Relaxed point defects in Y2WO6 (P2/c)

Each is one defect in a periodic cell, named by the atoms that it adds and removes. Nearby atoms may have rearranged, and its site needn't be the most stable one. Unless it was free, the lattice is the bulk crystal's, which may come from another functional.

N in place of one O atom (NO47W8Y16, atomic moments summing to 0.7 μB), loosely relaxed in r2SCAN:
72
Lattice="7.6215 -5.3386 0.0032 7.6215 5.3386 0.0032 -2.8408 0 11.0023" pbc="T T T"
O 6.442 -3.53 0.524
O 6.471 1.859 0.53
O 2.475 0.117 0.768
O 10.096 0.122 0.791
Y 5.131 3.688 0.848
Y 5.128 -1.665 0.857
O 10.667 -2.466 1.15
O 7.228 -0.766 1.232
O 10.658 2.871 1.171
O 7.235 4.574 1.223
W 8.987 -1.32 1.251
W 8.994 4.011 1.25
O 8.576 -2.75 2.514
O 4.797 -0.197 2.515
O 12.423 -0.199 2.523
O 8.569 2.594 2.522
Y 6.911 -4.376 2.752
Y 6.912 0.972 2.751
Y 3.101 1.269 2.751
Y 10.721 1.262 2.763
O 5.25 -2.742 2.988
O 1.404 -0.202 2.985
O 9.02 -0.203 2.997
O 5.246 2.595 2.991
W 4.839 -1.318 4.254
O 6.593 -0.76 4.273
W 4.84 4.015 4.259
O 6.595 4.575 4.275
O 3.167 -2.474 4.367
O 3.162 2.867 4.364
Y 8.691 -1.673 4.647
Y 8.695 3.668 4.646
O 3.718 0.112 4.73
O 11.348 0.114 4.739
O 7.347 -3.491 4.982
O 7.36 1.846 4.973
O 5.047 -1.855 6.025
O 5.045 3.477 6.028
O 1.052 -0.12 6.268
O 8.692 -0.119 6.272
Y 3.71 -3.666 6.351
Y 3.706 1.66 6.358
O 9.236 -2.876 6.643
O 9.234 2.464 6.644
O 5.806 0.754 6.725
W 7.563 1.31 6.743
O 5.802 -4.583 6.757
W 7.56 -4.025 6.751
O 7.162 -2.594 8.02
O 3.38 0.199 8.02
O 11.013 0.207 8.036
O 7.154 2.732 8.012
Y 1.678 -1.26 8.25
Y 9.293 -1.272 8.252
Y 5.485 -0.976 8.252
Y 5.512 4.322 8.262
O 3.793 -2.588 8.469
O -0.012 0.202 8.489
O 7.595 0.192 8.474
O 3.836 2.741 8.486
W 3.334 -4.011 9.732
N 5.13 -4.564 9.823
O 5.179 0.754 9.774
W 3.427 1.321 9.763
O 1.695 -2.79 9.894
O 1.765 2.485 9.86
Y 7.316 -3.665 10.154
O 2.297 -0.094 10.239
O 9.81 -0.102 10.223
Y 7.292 1.645 10.155
O 5.957 -1.842 10.481
O 5.952 3.46 10.485

Na in place of one Y atom (NaO48W8Y15), loosely relaxed in r2SCAN:
72
Lattice="7.6215 -5.3386 0.0032 7.6215 5.3386 0.0032 -2.8408 0 11.0023" pbc="T T T"
O 6.198 1.966 0.35
O 6.411 -3.57 0.532
O 2.496 0.053 0.804
O 10.124 0.146 0.781
Y 5.158 -1.704 0.904
Y 12.692 -1.532 0.972
O 10.679 -2.384 1.186
W 9.002 -1.308 1.193
O 10.668 2.857 1.156
W 8.997 4.03 1.245
O 7.226 -0.708 1.295
O 7.227 4.582 1.252
O 8.564 -2.73 2.487
O 4.804 -0.19 2.541
O 8.572 2.601 2.533
O 12.435 -0.138 2.593
Y 6.946 -4.363 2.738
Y 3.089 1.282 2.685
Y 6.921 0.968 2.815
Y 10.688 1.291 2.784
O 5.257 -2.727 3.023
O 1.381 -0.172 3.017
O 9.024 -0.154 3.012
O 5.297 2.637 3.013
W 4.823 -1.311 4.259
O 6.577 -0.733 4.324
O 3.195 2.881 4.321
W 4.851 4.032 4.303
O 6.593 4.606 4.332
O 3.159 -2.472 4.38
Y 8.722 -1.628 4.594
O 3.658 0.105 4.72
Y 8.706 3.702 4.663
O 11.351 0.119 4.786
O 7.324 -3.444 4.936
O 7.37 1.89 5.008
O 5.006 -1.851 6.037
O 5.014 3.479 6.076
O 8.662 -0.098 6.265
Y 3.71 1.642 6.311
Y 3.724 -3.69 6.386
O 0.881 -0.184 6.39
O 9.294 -2.864 6.523
W 7.568 -3.921 6.682
O 9.275 2.468 6.667
O 5.824 0.812 6.754
W 7.583 1.353 6.778
O 5.915 -4.644 6.99
O 7.151 -2.408 7.747
O 3.438 0.136 7.932
O 10.941 0.146 7.984
O 7.178 2.842 8.04
Y 9.201 -1.32 8.182
Y 5.504 -0.997 8.221
Y 1.767 -1.309 8.283
Y 5.332 4.242 8.316
O 3.845 -2.663 8.512
O 7.617 0.252 8.484
O 3.697 2.723 8.541
O 0.691 0.807 8.608
O 1.454 1.883 9.325
W 3.46 1.196 9.715
O 5.094 -4.726 9.783
W 3.401 -4.109 9.75
O 5.206 0.745 9.765
O 1.743 -2.921 9.866
O 2.517 -0.314 10.219
O 9.884 -0.247 10.183
Y 7.306 1.683 10.175
Na 7.029 -3.695 10.28
O 5.884 -1.77 10.479
O 5.902 3.425 10.494

Na in place of one Y atom (NaO48W8Y15, charge +2, atomic moments summing to 1.7 μB), loosely relaxed in r2SCAN:
72
Lattice="7.6215 -5.3386 0.0032 7.6215 5.3386 0.0032 -2.8408 0 11.0023" pbc="T T T"
O 6.402 -3.444 0.433
O 6.542 1.777 0.554
O 9.965 0.11 0.794
Y 4.985 -1.522 0.877
O 2.657 -0.046 0.88
Y 5.168 3.661 0.865
O 7.396 -0.994 0.999
O 10.517 -2.402 1.106
O 10.638 2.784 1.07
O 7.232 4.674 1.146
W 8.988 4.035 1.242
W 9.05 -1.272 1.601
O 12.395 -0.184 2.498
O 4.887 -0.124 2.523
O 8.581 2.613 2.492
O 8.568 -2.773 2.714
Y 3.067 1.273 2.744
Y 10.767 1.339 2.748
Y 6.883 -4.377 2.808
Y 6.86 1.056 2.819
O 5.213 -2.694 2.928
O 5.21 2.617 2.945
O 1.343 -0.176 2.962
O 9.032 -0.203 3.129
W 4.831 -1.313 4.259
O 6.595 -0.776 4.299
W 4.807 4.044 4.254
O 6.576 4.557 4.254
O 3.162 -2.46 4.361
O 3.152 2.91 4.356
Y 8.697 3.722 4.647
O 3.712 0.117 4.683
O 11.38 0.168 4.726
Y 8.64 -1.734 4.815
O 7.41 1.854 4.945
O 7.265 -3.501 5.037
O 4.988 -1.869 6.026
O 5.033 3.504 6.019
O 1.069 -0.057 6.245
O 8.842 -0.045 6.316
Y 3.7 1.675 6.336
Y 3.66 -3.701 6.383
O 5.832 0.758 6.63
O 9.237 2.516 6.65
O 9.244 -2.874 6.68
W 7.596 1.327 6.731
O 5.721 -4.561 6.796
W 7.49 -4.011 6.822
O 7.163 -2.486 7.915
O 3.396 0.212 7.982
O 7.139 2.718 7.972
Y 5.467 -0.917 8.076
Y 1.666 -1.16 8.155
Y 5.539 4.291 8.18
Y 9.251 -1.296 8.297
O 11.112 0.216 8.325
O -0.096 0.182 8.422
O 7.565 0.203 8.433
O 3.943 2.679 8.442
O 3.754 -2.573 8.557
O 1.555 -2.784 9.792
O 5.186 0.617 9.76
W 3.456 1.322 9.751
W 10.643 1.45 9.782
O 5.507 -4.085 9.902
O 1.959 2.571 9.905
O 5.93 -2.935 10.061
Y 7.124 1.626 10.147
O 2.284 -0.088 10.177
O 9.593 0.014 10.304
Na 0.292 1.293 10.278
O 5.924 3.564 10.434

Na in place of one Y atom (NaO48W8Y15, charge +4, atomic moments summing to 1.7 μB), loosely relaxed in r2SCAN:
72
Lattice="7.6215 -5.3386 0.0032 7.6215 5.3386 0.0032 -2.8408 0 11.0023" pbc="T T T"
O 6.548 -3.464 0.481
O 10.303 0.138 0.599
O 6.474 1.903 0.592
Y 5.14 -1.686 0.791
Y 12.693 -1.632 0.849
W 9.005 -1.084 0.95
O 2.226 0.061 0.947
O 10.623 2.845 0.984
W 8.916 3.882 0.988
O 7.195 4.514 1.229
O 7.198 -0.85 1.271
O 9.964 -2.508 1.461
O 12.346 -0.197 2.547
O 8.649 2.783 2.543
Y 6.708 -4.457 2.577
O 4.893 -0.211 2.655
Na 3.168 1.169 2.698
Y 10.71 1.359 2.704
O 9.032 -0.129 2.795
Y 6.943 0.964 2.782
O 5.244 -2.778 2.882
O 5.201 2.63 3.023
O 1.166 0.533 3.471
O 8.371 -3.517 3.963
W 5.021 -1.445 4.244
O 3.345 2.761 4.248
O 6.586 4.493 4.227
O 6.787 -0.925 4.258
W 4.82 4.056 4.319
O 3.237 -2.488 4.353
O 3.892 0.021 4.632
Y 1.147 -1.59 4.684
Y 9.039 -1.332 4.66
O 11.141 0.023 4.728
O 7.224 -3.665 4.895
O 7.438 1.853 4.893
O 5.109 -1.901 6.027
O 4.957 3.519 6.075
Y 3.654 -3.685 6.345
O 1.231 -0.005 6.299
O 8.817 0.013 6.314
Y 3.661 1.597 6.337
O 9.186 -2.792 6.499
O 5.891 -4.54 6.635
O 5.814 0.808 6.631
O 9.248 2.572 6.585
W 7.564 1.366 6.689
W 7.629 -4.037 6.895
O 7.176 2.775 7.936
O 11.036 0.171 8.013
O 7.233 -2.616 8.066
O 3.439 0.197 8.051
Y 1.766 -1.262 8.236
Y 5.501 -0.942 8.16
Y 5.445 4.357 8.176
Y 9.285 -1.279 8.285
O 3.855 -2.624 8.44
O 7.566 0.199 8.389
O 0.005 0.207 8.48
O 3.717 2.71 8.527
O 5.208 -4.629 9.748
W 3.459 -4.031 9.703
O 1.805 -2.856 9.839
W 3.432 1.324 9.821
O 5.16 0.726 9.885
Y 7.352 1.671 9.984
O 1.638 2.509 10.038
Y 7.206 -3.714 10.217
O 9.945 -0.099 10.221
O 6.008 -1.771 10.267
O 2.254 -0.064 10.258
O 5.873 3.374 10.276

Na in place of one Y atom (NaO48W8Y15, charge +1, atomic moments summing to 0.9 μB), loosely relaxed in r2SCAN:
72
Lattice="7.6215 -5.3386 0.0032 7.6215 5.3386 0.0032 -2.8408 0 11.0023" pbc="T T T"
O 6.158 1.954 0.359
O 6.446 -3.575 0.518
O 2.497 0.038 0.787
O 10.184 0.119 0.775
Y 5.17 -1.708 0.91
Y 12.672 -1.508 0.979
O 10.679 -2.426 1.118
O 10.677 2.852 1.147
W 9.005 -1.293 1.181
W 8.994 4.018 1.235
O 7.227 4.573 1.238
O 7.237 -0.679 1.278
O 8.58 -2.712 2.468
O 4.809 -0.185 2.539
O 8.581 2.616 2.544
O 12.452 -0.132 2.609
Y 6.951 -4.372 2.716
Y 3.094 1.282 2.671
Y 6.917 0.99 2.804
Y 10.701 1.297 2.781
O 5.266 -2.724 3.009
O 1.374 -0.157 3.003
O 9.026 -0.135 2.984
O 5.297 2.652 3.011
W 4.833 -1.308 4.248
O 6.583 -0.718 4.314
O 3.19 2.867 4.318
W 4.855 4.026 4.309
O 3.169 -2.477 4.378
O 6.594 4.619 4.371
Y 8.747 -1.589 4.566
Y 1.109 -1.605 4.661
O 3.64 0.081 4.719
O 11.33 0.099 4.781
O 7.289 -3.413 4.895
O 7.366 1.926 5.006
O 5.025 -1.859 6.03
O 4.986 3.462 6.089
O 8.647 -0.072 6.25
Y 3.682 1.624 6.291
Y 3.73 -3.696 6.365
O 9.27 -2.848 6.523
O 0.927 -0.103 6.466
W 7.536 -3.878 6.611
O 9.288 2.482 6.648
O 5.809 0.836 6.755
W 7.567 1.382 6.762
O 5.939 -4.668 7.005
O 7.158 -2.426 7.754
O 3.454 0.135 7.957
O 10.952 0.135 7.959
O 7.2 2.862 8.037
Y 9.196 -1.252 8.141
Y 5.521 -1.006 8.202
Y 1.821 -1.373 8.286
Y 5.304 4.203 8.307
O 3.857 -2.68 8.497
O 7.604 0.263 8.474
O 3.599 2.687 8.587
O 0.697 0.814 8.712
O 1.395 1.79 9.311
W 3.419 -4.12 9.745
W 3.533 1.157 9.749
O 5.106 -4.757 9.755
O 5.257 0.731 9.798
O 1.765 -2.935 9.869
O 2.545 -0.33 10.219
O 9.898 -0.254 10.161
Y 7.339 1.684 10.186
Na 6.912 -3.673 10.353
O 5.869 -1.749 10.466
O 5.893 3.395 10.488

Na in place of one Y atom (NaO48W8Y15, charge +3, atomic moments summing to 0.9 μB), loosely relaxed in r2SCAN:
72
Lattice="7.6215 -5.3386 0.0032 7.6215 5.3386 0.0032 -2.8408 0 11.0023" pbc="T T T"
O 6.391 1.802 0.598
O 6.615 -3.676 0.667
Y 4.801 -1.273 0.807
O 2.664 0.038 0.776
O 10.001 0.059 0.82
Y 5.142 3.687 0.793
O 10.668 -2.439 1.143
O 10.664 2.788 1.183
O 7.286 4.463 1.221
W 8.854 -1.388 1.277
O 7.083 -0.856 1.268
W 9.012 4.003 1.304
O 5.589 -3.556 1.553
O 12.599 0.612 1.876
O 8.644 -2.746 2.567
O 8.587 2.556 2.592
O 4.765 -0.149 2.708
Y 10.429 1.208 2.694
Y 6.88 0.968 2.773
Y 3.06 1.371 2.771
Na 7.234 -4.429 3.004
O 1.598 -0.312 2.968
O 8.861 -0.224 3.037
O 5.178 2.768 2.981
O 3.827 -2.552 4.012
O 6.561 -0.799 4.303
O 6.54 4.573 4.268
O 11.531 0.107 4.437
W 4.773 -1.077 4.529
O 3.168 2.862 4.515
W 4.888 3.911 4.485
Y 8.591 3.745 4.641
Y 8.617 -1.732 4.686
O 3.526 0.176 4.913
O 7.26 1.907 4.967
O 7.171 -3.398 5.133
O 4.925 -1.749 6.224
O 8.708 -0.082 6.241
O 5.07 3.432 6.218
Y 3.793 -3.698 6.264
O 0.987 -0.093 6.281
O 9.345 2.505 6.41
Y 3.634 1.71 6.512
O 9.179 -2.874 6.703
O 5.813 0.742 6.695
W 7.555 1.308 6.705
O 5.739 -4.647 6.846
W 7.494 -4.013 6.814
O 10.926 0.218 7.988
O 7.307 2.717 7.984
O 7.115 -2.605 8.103
O 3.431 0.203 8.088
Y 1.707 -1.273 8.176
Y 9.193 -1.291 8.275
O 3.785 -2.631 8.382
Y 5.493 -0.953 8.353
Y 5.603 4.313 8.384
O -0.037 0.162 8.535
O 7.566 0.189 8.469
O 3.831 2.784 8.573
W 3.38 -4.064 9.546
O 5.095 -4.558 9.849
W 3.44 1.349 9.786
O 5.189 0.792 9.853
O 1.756 2.54 9.912
O 1.885 -2.813 9.977
O 2.189 -0.005 10.136
Y 7.315 -3.694 10.204
O 9.824 -0.039 10.215
Y 7.361 1.614 10.179
O 5.836 -1.946 10.53
O 6.083 3.475 10.474

Na in place of one Y atom (NaO48W8Y15, charge -1, atomic moments summing to 0.9 μB), loosely relaxed in r2SCAN:
72
Lattice="7.6215 -5.3386 0.0032 7.6215 5.3386 0.0032 -2.8408 0 11.0023" pbc="T T T"
O 6.474 -3.493 0.531
O 6.479 1.824 0.547
O 2.499 0.084 0.813
O 10.06 0.159 0.769
Y 5.136 -1.673 0.877
Y 5.142 3.643 0.854
O 10.661 2.855 1.144
W 9.011 -1.341 1.193
W 9.011 4.039 1.223
O 7.238 4.585 1.221
O 10.681 -2.359 1.27
O 7.215 -0.79 1.291
O 8.563 -2.753 2.52
O 4.786 -0.199 2.544
O 12.428 -0.2 2.517
O 8.582 2.613 2.534
Y 6.936 -4.369 2.725
Y 6.943 0.952 2.745
Y 3.071 1.276 2.728
Y 10.701 1.259 2.747
O 5.244 -2.741 3.013
O 1.372 -0.179 3.015
O 9.01 -0.17 3.009
O 5.27 2.597 3.002
W 4.846 4.021 4.238
W 4.819 -1.312 4.261
O 6.575 -0.758 4.31
O 6.594 4.599 4.29
O 3.148 -2.488 4.357
O 3.179 2.861 4.364
Y 8.724 -1.641 4.617
Y 8.69 3.668 4.63
O 3.653 0.097 4.748
O 11.324 0.101 4.725
O 7.358 -3.462 4.949
O 7.361 1.859 4.984
O 4.998 -1.855 6.036
O 5.053 3.489 6.021
Y 3.665 -3.693 6.342
O 8.697 -0.099 6.275
O 0.983 -0.113 6.355
Y 3.707 1.675 6.356
O 9.242 -2.868 6.621
O 9.237 2.492 6.639
O 5.759 -4.54 6.724
W 7.479 -3.907 6.732
O 5.81 0.748 6.719
W 7.558 1.313 6.751
O 7.135 -2.526 7.919
O 3.381 0.183 8.01
O 10.972 0.179 7.999
O 7.157 2.731 8.015
Y 5.459 4.336 8.229
Y 1.776 -1.343 8.298
Y 9.296 -1.297 8.274
Y 5.476 -0.951 8.285
O 0.035 0.155 8.301
O 3.844 2.733 8.447
O 3.835 -2.617 8.5
O 7.6 0.19 8.488
O 5.166 -4.647 9.752
W 3.464 -4.061 9.77
O 5.169 0.799 9.751
W 3.379 1.324 9.771
O 1.742 -2.887 9.883
O 1.814 2.463 9.872
Y 7.271 1.67 10.146
Na 7.286 -3.706 10.166
O 2.348 -0.167 10.234
O 9.936 -0.135 10.241
O 5.925 -1.808 10.477
O 5.95 3.485 10.458

Na in place of one Y atom (NaO96W16Y31, charge -2), loosely relaxed in r2SCAN:
144
Lattice="-4.7807 0 -11.0055 7.6215 -10.6772 0.0032 -7.6215 -10.6772 -0.0032" pbc="T T T"
O -5.931 -14.17 -10.484
O -5.972 -8.829 -10.476
O -5.946 -3.478 -10.488
O 1.702 -8.85 -10.448
O -2.301 -15.901 -10.228
Y -7.25 -12.341 -10.159
O -2.264 -10.613 -10.197
O -9.923 -10.549 -10.233
Y -7.255 -6.997 -10.157
O -2.328 -5.172 -10.24
Y 0.336 -12.34 -10.147
Y 0.352 -7.035 -10.147
O -1.734 -13.18 -9.876
O -9.355 -13.128 -9.865
O -9.359 -7.804 -9.861
W -3.412 -17.339 -9.751
O -5.168 -16.78 -9.769
W -3.385 -11.982 -9.782
O -5.156 -11.434 -9.784
O 2.45 -11.448 -9.754
W -3.388 -6.673 -9.812
W -3.413 -1.312 -9.753
O -1.723 -7.695 -9.735
O -5.181 -6.11 -9.742
O -3.818 -18.767 -8.486
O -3.808 -13.425 -8.485
O -7.598 -10.883 -8.501
O 0.025 -10.877 -8.481
O -3.847 -8.096 -8.501
O -7.614 -5.539 -8.487
O 0.035 -5.533 -8.487
O -3.817 -2.74 -8.491
Y -5.475 -15.043 -8.254
Y -5.468 -9.703 -8.28
Y -9.292 -9.408 -8.258
Y -1.701 -9.404 -8.286
Y -5.469 -4.389 -8.272
Y -1.685 -4.08 -8.262
Y -1.691 -14.75 -8.247
Y 2.136 -9.708 -8.223
O -3.375 -16.232 -8.009
O -7.145 -13.421 -8.022
O 0.462 -13.428 -8.013
O -3.39 -10.871 -8.002
O -7.157 -8.085 -8.015
O 0.482 -8.084 -8.002
O -3.376 -5.524 -8.011
O -3.366 -0.201 -8.015
W -7.558 -11.996 -6.755
W -7.568 -6.656 -6.755
W 0.056 -6.656 -6.752
O -5.806 -16.774 -6.729
W 0.055 -11.998 -6.749
O 1.817 -11.456 -6.726
O -5.805 -11.438 -6.736
O -5.813 -6.095 -6.732
O -1.618 -18.481 -6.649
O -1.613 -13.154 -6.635
O -1.614 -7.812 -6.645
O -1.611 -2.469 -6.645
Y -3.705 -12.348 -6.375
Y -3.705 -7.002 -6.396
Y -3.723 -17.713 -6.335
O -1.06 -15.896 -6.267
O -8.661 -10.555 -6.288
O -1.068 -10.565 -6.283
O -1.06 -5.215 -6.279
Y -3.7 -1.654 -6.343
O -5.042 -14.165 -6.025
O 2.591 -8.853 -6.028
O -5.044 -8.822 -6.033
O -5.041 -3.485 -6.027
O 0.262 -17.874 -4.983
O -7.359 -12.532 -4.981
O 0.259 -12.535 -4.976
O 0.244 -7.177 -4.978
O 3.968 -10.776 -4.763
O -3.718 -16.134 -4.729
O -3.726 -10.8 -4.74
Y -1.069 -9.013 -4.658
O -3.722 -5.464 -4.739
Y -1.08 -19.695 -4.639
Y -1.074 -14.354 -4.636
Y -1.065 -3.676 -4.647
O -3.135 -18.892 -4.37
O -3.162 -13.547 -4.362
O -3.164 -8.211 -4.373
O -3.159 -2.881 -4.359
O 1.025 -15.266 -4.271
W -4.832 -14.704 -4.252
W 2.785 -14.706 -4.259
O -6.588 -9.924 -4.281
O 1.009 -9.912 -4.288
W -4.834 -9.36 -4.266
O 1.034 -4.586 -4.261
W 2.78 -9.364 -4.208
O 2.391 -7.854 -3.129
O -1.39 -21.157 -2.985
O -1.418 -15.826 -2.982
O -5.246 -13.264 -2.995
O 2.373 -13.281 -2.994
O -1.419 -10.481 -3.011
O -5.247 -7.933 -3.001
O -1.404 -5.14 -2.989
Y 0.697 -17.005 -2.754
Y -3.099 -11.942 -2.753
Y 4.515 -11.919 -2.771
Y -3.097 -6.617 -2.753
Y -3.126 -17.33 -2.733
Y -6.922 -11.625 -2.738
Y 0.726 -11.62 -2.747
Y 0.73 -6.337 -2.733
O 2.811 -10.486 -2.606
O -0.926 -18.619 -2.538
O -4.785 -15.802 -2.512
O 2.822 -15.827 -2.52
O -0.952 -13.278 -2.513
O -4.795 -10.477 -2.523
O -0.945 -7.943 -2.513
O -0.948 -2.596 -2.524
W -1.366 -14.708 -1.251
W -1.366 -4.017 -1.254
W -1.389 -20.031 -1.229
O 0.392 -15.27 -1.235
O 4.584 -13.547 -1.161
O 0.346 -9.97 -1.211
O -7.22 -9.893 -1.239
W -1.343 -9.376 -1.248
O 0.391 -4.565 -1.241
O -3.034 -13.551 -1.142
O -3.05 -8.19 -1.143
O 4.665 -8.211 -1.116
Y 2.498 -14.359 -0.86
Y -5.131 -14.337 -0.858
Na 2.494 -9.052 -0.862
Y -5.125 -9.011 -0.862
O -2.482 -16.137 -0.764
O -2.492 -10.801 -0.781
O 5.197 -10.842 -0.781
O -2.486 -5.45 -0.777
O 1.166 -17.867 -0.521
O 1.166 -12.551 -0.538
O -6.46 -12.52 -0.526
O 1.162 -7.143 -0.527

V in place of one Y atom (O48VW8Y15, charge +2), loosely relaxed in r2SCAN:
72
Lattice="7.6215 -5.3386 0.0032 7.6215 5.3386 0.0032 -2.8408 0 11.0023" pbc="T T T"
O 6.448 -3.328 0.536
O 2.594 -0.259 0.643
O 6.495 2.016 0.555
Y 4.871 -1.56 0.829
O 10.275 -0.226 0.838
Y 12.633 -1.597 0.899
W 8.947 3.855 1.031
O 10.607 2.604 1.08
W 8.698 -1.209 1.219
O 7.033 -0.547 1.156
O 7.346 4.695 1.254
O 3.257 2.167 1.475
O 8.477 -2.532 2.438
O 12.565 -0.068 2.572
O 4.595 0.054 2.627
O 8.604 2.773 2.576
Y 6.928 -4.204 2.703
Y 6.911 1.124 2.816
Y 10.729 1.186 2.759
O 5.252 -2.575 2.923
O 8.883 -0.042 2.935
V 3.156 1.172 2.889
O 1.675 0.266 3.024
O 5.39 2.779 3.066
O 3.094 2.411 4.157
O 6.548 -0.669 4.274
W 5.096 4.108 4.295
O 3.228 -2.634 4.377
W 4.861 -1.37 4.368
O 6.755 4.785 4.352
Y 8.808 -1.571 4.629
Y 1.32 -1.524 4.67
O 11.213 -0.149 4.695
O 3.581 -0.111 4.842
O 7.359 -3.325 4.962
O 7.389 2.027 4.967
O 5.014 3.382 5.966
O 5.083 -1.981 6.062
O 8.759 0.021 6.232
O 1.147 0.041 6.286
Y 11.231 1.535 6.366
Y 3.608 1.556 6.37
O 5.809 -4.629 6.626
O 9.263 -2.741 6.594
O 5.816 0.731 6.641
O 9.267 2.584 6.622
W 7.527 -3.959 6.698
W 7.538 1.373 6.685
O 7.165 -2.655 8.025
O 7.157 2.685 8.007
O 11.041 0.143 8.071
O 3.438 0.158 8.078
Y 5.501 -0.987 8.244
Y 5.491 4.362 8.225
Y 9.31 -1.261 8.268
Y 1.679 -1.236 8.255
O 7.562 0.111 8.423
O 3.872 -2.649 8.507
O -0.084 0.148 8.452
O 3.822 2.683 8.516
W 3.468 -3.978 9.813
W 3.468 1.358 9.825
O 5.179 -4.649 9.873
O 1.742 -2.778 9.857
O 5.176 0.645 9.905
O 1.717 2.592 9.944
Y 7.432 1.456 10.137
O 2.186 0.056 10.245
Y -0.217 1.5 10.195
O 9.855 0.011 10.283
O 5.862 3.219 10.376
O 6.013 -2.023 10.606

V in place of one Y atom (O48VW8Y15, atomic moments summing to 1.9 μB), loosely relaxed in r2SCAN:
72
Lattice="7.6215 -5.3386 0.0032 7.6215 5.3386 0.0032 -2.8408 0 11.0023" pbc="T T T"
O 6.45 -3.446 0.536
O 6.484 1.893 0.51
O 10.197 -0.005 0.775
Y 5.074 -1.609 0.853
O 2.599 0.082 0.875
Y 5.061 3.663 0.887
O 10.654 2.813 1.144
O 7.232 -0.747 1.199
O 10.63 -2.649 1.304
W 8.971 -1.367 1.266
W 9.006 4.034 1.259
O 7.256 4.595 1.259
O 8.485 -2.706 2.543
O 12.446 -0.174 2.544
O 4.721 -0.074 2.52
O 8.587 2.655 2.542
Y 6.909 0.993 2.74
V 3.082 1.145 2.747
Y 6.913 -4.345 2.767
Y 10.723 1.237 2.754
O 5.235 -2.679 2.961
O 9.005 -0.179 2.963
O 1.475 -0.083 2.984
O 5.369 2.654 2.964
W 4.812 -1.299 4.244
O 6.564 -0.742 4.245
O 3.208 2.694 4.198
W 4.86 3.977 4.241
O 6.596 4.606 4.317
O 3.171 -2.527 4.361
Y 8.768 -1.676 4.616
Y 1.128 -1.61 4.65
O 3.59 0.079 4.633
O 11.254 0.002 4.732
O 7.342 -3.439 4.995
O 7.377 1.893 4.971
O 4.989 -1.813 6.02
O 4.991 3.43 6.008
Y 3.692 -3.705 6.346
O 1.091 -0.073 6.283
O 8.665 -0.108 6.26
Y 3.668 1.601 6.298
O 9.261 -2.838 6.618
O 9.243 2.487 6.642
O 5.807 -4.588 6.716
W 7.557 -4.001 6.75
O 5.806 0.75 6.7
W 7.556 1.328 6.727
O 7.168 -2.603 8.013
O 3.393 0.19 8.021
O 11.009 0.192 8.024
O 7.145 2.731 8.015
Y 5.488 4.369 8.249
Y 1.682 -1.266 8.253
Y 9.305 -1.263 8.255
Y 5.497 -0.971 8.256
O 3.841 -2.606 8.495
O -0.032 0.189 8.485
O 7.598 0.19 8.486
O 3.82 2.736 8.496
O 5.18 -4.588 9.807
W 3.43 -4.01 9.781
O 5.178 0.746 9.791
W 3.428 1.337 9.755
O 1.741 -2.852 9.866
O 1.727 2.501 9.885
O 2.267 -0.07 10.223
Y -0.299 1.599 10.206
Y 7.294 1.631 10.163
O 9.94 -0.105 10.25
O 5.997 -1.911 10.502
O 5.992 3.521 10.487

V in place of one Y atom (O48VW8Y15, charge -2, atomic moments summing to 3.7 μB), loosely relaxed in r2SCAN:
72
Lattice="7.6215 -5.3386 0.0032 7.6215 5.3386 0.0032 -2.8408 0 11.0023" pbc="T T T"
O 6.474 -3.522 0.53
O 6.424 1.829 0.532
O 2.375 0.292 0.665
O 10.049 0.203 0.77
Y 5.191 -1.692 0.869
Y 5.159 3.655 0.865
O 10.677 2.973 1.125
W 9.051 -1.337 1.24
O 7.263 -0.788 1.249
W 9.029 4.111 1.202
O 7.238 4.59 1.244
O 10.736 -2.276 1.387
O 8.576 -2.759 2.537
O 4.797 -0.197 2.496
O 12.435 -0.184 2.521
O 8.602 2.612 2.466
Y 6.935 -4.357 2.744
Y 6.967 0.978 2.749
Y 3.118 1.295 2.721
Y 10.714 1.291 2.728
O 5.26 -2.745 2.985
O 1.455 -0.192 2.969
O 9.051 -0.187 3.023
O 5.281 2.601 3.014
O 3.179 -2.455 4.335
W 4.836 -1.305 4.251
O 6.597 -0.774 4.261
W 4.847 4.034 4.253
O 6.604 4.594 4.273
O 3.182 2.868 4.387
Y 8.702 -1.678 4.641
Y 8.692 3.639 4.628
O 3.737 0.138 4.721
O 11.346 0.137 4.723
O 7.408 1.843 4.905
O 7.364 -3.492 4.981
O 5.037 -1.85 6.022
O 5.048 3.512 6.04
O 1.015 -0.163 6.276
O 8.64 -0.184 6.307
Y 3.708 -3.667 6.36
Y 3.741 1.673 6.378
O 9.291 2.489 6.603
O 5.806 -4.584 6.742
O 9.23 -2.897 6.656
W 7.565 1.289 6.737
W 7.576 -4.038 6.76
O 5.753 0.738 6.798
O 7.137 -2.634 8.049
O 3.312 0.207 8.005
O 10.98 0.183 8.012
O 7.143 2.755 8.01
Y 1.661 -1.32 8.248
Y 9.229 -1.315 8.317
Y 5.496 -0.968 8.278
Y 5.485 4.372 8.252
O 3.811 -2.584 8.494
O 0.003 0.209 8.509
O 3.755 2.751 8.521
O 7.553 0.138 8.581
O 5.22 -4.489 9.711
W 3.424 -4.044 9.743
O 5.11 0.756 9.774
W 3.322 1.288 9.76
V 7.111 -3.744 9.923
O 1.738 -2.938 9.873
O 1.606 2.347 9.9
Y 7.214 1.68 10.116
O 2.333 -0.219 10.231
O 9.983 -0.195 10.235
O 5.929 3.539 10.442
O 6.077 -1.926 10.507
